Relaxed surfaces of ScAl7N8 (Cm)

Miller indices refer to the conventional cell with roughly a = 10.1 Å, b = 6.4 Å, c = 7.5 Å, beta = 132.5°. A slab's termination, or an adsorbate's site, needn't be the most stable one. Unless it was free, the lattice is the bulk crystal's, which may come from another functional.

A (62-3) slab (49 Al, 56 N and 7 Sc atoms), relaxed in r2SCAN with the first 40 atoms held:
112
Lattice="10.728 0 0 0.0084 10.9633 0 0 0 25.2362" pbc="T T F"
N 3.762 5.483 11.031
N 3.723 0.017 11.097
N 8.98 0.987 11.107
N 9.144 6.469 11.192
Al 5.398 0.945 11.344
Al 0.02 5.51 11.345
Al 5.376 6.427 11.33
Sc 10.733 10.961 11.381
N 10.486 3.661 11.837
N 5.087 2.757 11.872
N 5.116 8.238 11.886
N 10.442 9.029 11.929
Al 1.429 2.747 12.097
Al 6.762 3.64 12.116
Al 1.4 8.229 12.079
Al 6.8 9.139 12.053
N 6.551 -0.001 12.509
N 6.521 5.497 12.575
N 1.049 6.467 12.586
N 1.205 0.985 12.671
Al 2.809 0.026 12.824
Al 8.165 0.943 12.809
Al 8.195 6.425 12.823
Sc 2.795 5.478 12.859
N 2.556 9.141 13.315
N 7.905 2.755 13.364
N 2.503 3.545 13.407
N 7.884 8.236 13.351
Al 9.589 3.655 13.532
Al 4.189 2.745 13.558
Al 4.227 8.227 13.575
Al 9.56 9.119 13.595
N 9.349 5.478 13.988
N 9.31 0.013 14.054
N 3.839 0.983 14.064
N 4.003 6.465 14.149
Al 0.257 0.941 14.301
Al 5.607 5.506 14.302
Al 0.234 6.423 14.287
Sc 5.592 10.957 14.338
N 7.417 2.714 7.495
N 2.051 3.665 7.473
Al 3.562 2.851 7.924
Al 8.934 3.586 7.853
Sc 5.32 0.141 8.088
N 9.051 5.366 8.12
Al 3.436 8.263 8.111
N 3.633 1.071 8.17
N 3.438 6.497 8.241
Al 8.777 9.098 8.208
N 8.924 10.863 8.325
Al 10.35 0.912 8.623
Al 10.423 6.342 8.636
Al 4.816 5.523 8.784
N 10.237 2.712 8.905
N 4.882 3.705 8.932
N 10.257 8.178 8.919
N 4.841 9.19 8.88
Al 6.55 2.747 9.096
Al 1.174 3.666 9.074
Al 1.146 9.152 9.13
Al 6.422 8.267 9.167
N 1.001 0.01 9.46
N 6.12 6.518 9.586
N 6.275 0.963 9.681
N 0.921 5.481 9.686
Al 2.668 0.925 9.77
Sc 7.899 5.499 9.814
Al 7.895 0.1 9.886
Al 2.53 6.384 9.86
N 2.324 8.254 10.345
N 7.716 9.127 10.3
N 2.309 2.735 10.379
N 7.64 3.567 10.434
Al 9.32 2.776 10.647
Al 3.967 3.613 10.652
Al 9.358 8.205 10.72
Al 3.997 9.197 10.676
N 10.709 2.721 14.731
N 5.402 3.689 14.715
N 10.732 8.25 14.784
N 5.335 8.995 14.855
Al 7.009 2.749 14.998
Al 1.586 3.619 15.046
Al 6.989 8.184 15.11
Al 1.623 9.167 15.098
N 1.321 0.022 15.548
N 1.398 5.458 15.506
N 6.679 6.396 15.502
N 6.793 1.02 15.648
Al 2.972 0.871 15.752
Al 8.434 0.06 15.862
Al 3.095 6.377 15.851
Sc 8.402 5.557 15.952
N 8.211 9.191 16.109
N 2.771 8.182 16.193
Al 9.693 8.202 16.337
Al 4.21 9.23 16.306
N 2.408 2.554 16.36
N 7.576 3.758 16.478
Al 5.745 4.266 16.676
N 4.265 10.95 16.767
N 4.061 5.176 16.901
Al 5.545 1.212 17.026
Sc 0.498 1.729 16.962
Al 0.284 5.3 17.027
N 9.305 1.113 17.09
N 9.801 6.605 17.083
Al 8.915 2.869 17.28
Al 3.566 3.478 17.35
N 10.532 3.658 17.569
N 5.175 2.8 17.728

A (62-3) slab (49 Al, 56 N and 7 Sc atoms), relaxed in r2SCAN with the first 40 atoms held:
112
Lattice="10.728 0 0 0.0084 10.9633 0 0 0 25.2362" pbc="T T F"
N 3.762 5.483 11.031
N 3.723 0.017 11.097
N 8.98 0.987 11.107
N 9.144 6.469 11.192
Al 5.398 0.945 11.344
Al 0.02 5.51 11.345
Al 5.376 6.427 11.33
Sc 10.733 10.961 11.381
N 10.486 3.661 11.837
N 5.087 2.757 11.872
N 5.116 8.238 11.886
N 10.442 9.029 11.929
Al 1.429 2.747 12.097
Al 6.762 3.64 12.116
Al 1.4 8.229 12.079
Al 6.8 9.139 12.053
N 6.551 -0.001 12.509
N 6.521 5.497 12.575
N 1.049 6.467 12.586
N 1.205 0.985 12.671
Al 2.809 0.026 12.824
Al 8.165 0.943 12.809
Al 8.195 6.425 12.823
Sc 2.795 5.478 12.859
N 2.556 9.141 13.315
N 7.905 2.755 13.364
N 2.503 3.545 13.407
N 7.884 8.236 13.351
Al 9.589 3.655 13.532
Al 4.189 2.745 13.558
Al 4.227 8.227 13.575
Al 9.56 9.119 13.595
N 9.349 5.478 13.988
N 9.31 0.013 14.054
N 3.839 0.983 14.064
N 4.003 6.465 14.149
Al 0.257 0.941 14.301
Al 5.607 5.506 14.302
Al 0.234 6.423 14.287
Sc 5.592 10.957 14.338
N 7.389 2.651 7.497
N 2.036 3.598 7.46
Al 3.55 2.81 7.903
Al 8.892 3.538 7.857
Sc 5.401 0.174 8.062
N 9.012 5.322 8.127
Al 8.748 9.05 8.055
N 3.667 1.024 8.165
N 3.422 6.406 8.174
N 8.947 10.807 8.325
Al 3.64 8.099 8.475
Al 10.33 0.894 8.62
Al 10.381 6.292 8.637
Al 4.854 5.48 8.732
N 10.219 2.686 8.912
N 4.873 3.674 8.93
N 10.238 8.136 8.887
N 4.934 9.217 8.92
Al 1.163 3.611 9.042
Al 6.55 2.726 9.102
Al 6.551 8.258 9.072
Al 0.956 9.147 9.349
N 1.024 10.951 9.449
N 6.101 6.526 9.565
N 6.289 0.944 9.696
N 0.896 5.442 9.674
Al 2.691 0.916 9.757
Sc 7.88 5.487 9.821
Al 2.521 6.247 9.809
Al 7.913 0.056 9.887
N 2.421 8.254 10.099
N 2.309 2.715 10.376
N 7.634 3.56 10.435
N 7.693 9.129 10.362
Al 9.318 2.772 10.65
Al 3.967 3.599 10.647
Al 9.293 8.208 10.725
Al 4.097 9.254 10.704
N 10.711 2.719 14.723
N 5.402 3.689 14.707
N 0.006 8.25 14.771
N 5.334 8.995 14.849
Al 7.008 2.75 15
Al 1.582 3.616 15.042
Al 6.994 8.185 15.111
Al 1.618 9.164 15.118
N 1.323 0.017 15.539
N 1.398 5.458 15.496
N 6.683 6.397 15.493
N 6.791 1.021 15.647
Al 2.969 0.87 15.755
Al 8.43 0.059 15.871
Al 3.095 6.378 15.856
Sc 8.4 5.557 15.956
N 8.209 9.193 16.112
N 2.769 8.181 16.193
Al 9.687 8.204 16.333
Al 4.209 9.226 16.305
N 2.405 2.554 16.355
N 7.569 3.76 16.482
Al 5.74 4.269 16.681
N 4.266 10.947 16.763
N 4.06 5.179 16.903
Al 5.543 1.211 17.026
Sc 0.487 1.753 16.96
Al 0.282 5.299 17.024
N 9.298 1.123 17.09
N 9.806 6.608 17.071
Al 8.904 2.875 17.297
Al 3.562 3.48 17.343
N 10.522 3.664 17.577
N 5.169 2.798 17.725

A (010) slab (28 Al, 32 N and 4 Sc atoms), relaxed in r2SCAN:
64
Lattice="7.4259 0 0 -0.6548 7.4092 0 0 0 27.7236" pbc="T T F"
N 1.041 3.651 7.379
N 0.902 7.309 7.394
Al 1.672 1.772 7.49
Al 1.344 5.486 7.582
Sc 6.734 7.373 8.887
N 6.51 1.74 9.12
Al 0.298 3.101 9.114
N 2.391 5.38 9.182
N 5.353 5.924 9.152
N 2.101 2.204 9.257
Al 3.167 3.686 9.303
Al 3.747 6.6 9.429
N 4.491 3.468 10.541
Al 5.418 1.814 10.592
Al 5.737 4.908 10.629
N 4.084 0.425 10.746
Al 2.308 1.116 10.747
N 0.051 4.131 10.691
N 0.373 7.163 10.731
Al 1.272 5.566 10.764
Al 6.711 7.363 12.235
N 6.392 1.624 12.277
N 1.979 2.181 12.287
Al 0.276 3.018 12.257
Sc 3.4 3.695 12.288
N 2.365 5.46 12.281
N 5.403 5.902 12.286
Al 3.71 6.795 12.336
N 0.429 7.165 13.738
Al 2.332 1.176 13.848
N 0.041 4.109 13.819
Al 1.324 5.525 13.845
N 4.082 0.404 13.905
Al 5.364 1.82 13.878
Al 5.717 4.881 13.875
N 4.469 3.46 13.986
N 6.405 1.755 15.443
N 2.018 2.198 15.438
Al 0.325 3.09 15.387
N 2.352 5.329 15.447
N 5.365 5.885 15.437
Sc -0.64 7.4 15.436
Al 3.326 3.658 15.489
Al 3.662 6.722 15.467
N 4.092 0.427 17.032
Al 5.313 1.861 16.96
N 4.413 3.459 16.993
N 0.044 4.13 16.978
Al 5.694 4.821 16.976
Al 2.351 1.203 17.095
Al 1.377 5.518 17.131
N 0.451 7.173 17.183
Al 0.362 2.895 18.294
Al 6.552 7.391 18.42
N 6.432 1.675 18.542
N 5.486 5.908 18.466
N 1.968 2.22 18.572
N 2.47 5.445 18.603
Al 3.684 6.806 18.61
Sc 3.349 3.668 18.836
Al 5.384 1.782 20.142
Al 5.057 5.477 20.233
N 4.942 3.605 20.33
N 4.427 7.356 20.345

A (001) slab (21 Al, 24 N and 3 Sc atoms), relaxed in r2SCAN with the first 23 atoms held:
48
Lattice="5.9309 0 0 -2.5624 5.3488 0 0 0 29.5269" pbc="T T F"
Al 3.805 1.339 11.093
Al -0.503 4.052 11.11
N -2.125 5.074 11.114
Sc 1.682 2.676 12.932
N -0.068 3.778 12.934
Al 5.895 0.023 12.962
N 4.241 1.064 12.95
Al 2.913 0.016 13.879
N 1.277 0.956 13.92
Al 4.613 2.715 13.879
N 3.058 3.784 13.92
Al 0.796 1.344 15.682
N -0.818 2.366 15.691
Al 2.5 4.051 15.682
N 0.882 5.064 15.691
N -2.045 5.023 16.482
Al 3.736 1.382 16.592
N 2.114 2.404 16.595
Al -0.449 4.018 16.574
Sc 5.921 0.006 18.413
N 4.171 1.108 18.416
Al 1.64 2.702 18.444
N -0.013 3.743 18.432
Sc -2.537 5.333 7.285
N 4.334 1.006 7.583
N -0.019 3.747 7.589
Al 1.477 2.805 7.879
Al 2.974 0.045 8.376
N 1.357 1.068 8.401
Al 4.613 2.647 8.376
N 2.992 3.664 8.401
Al 0.791 1.35 10.209
N -0.802 2.388 10.236
Al 2.492 4.052 10.209
N 0.869 5.04 10.236
N 2.197 2.352 10.967
Al 2.902 0.059 19.305
Al 4.569 2.706 19.305
N 1.364 1.129 19.399
N 2.94 3.631 19.399
N -0.812 2.376 21.151
N 0.874 5.055 21.151
Al 0.824 1.376 21.255
Al 2.483 4.012 21.255
Al -0.607 4.117 21.75
Al 3.634 1.447 21.768
N -2.092 5.053 21.933
N 2.154 2.378 22.038
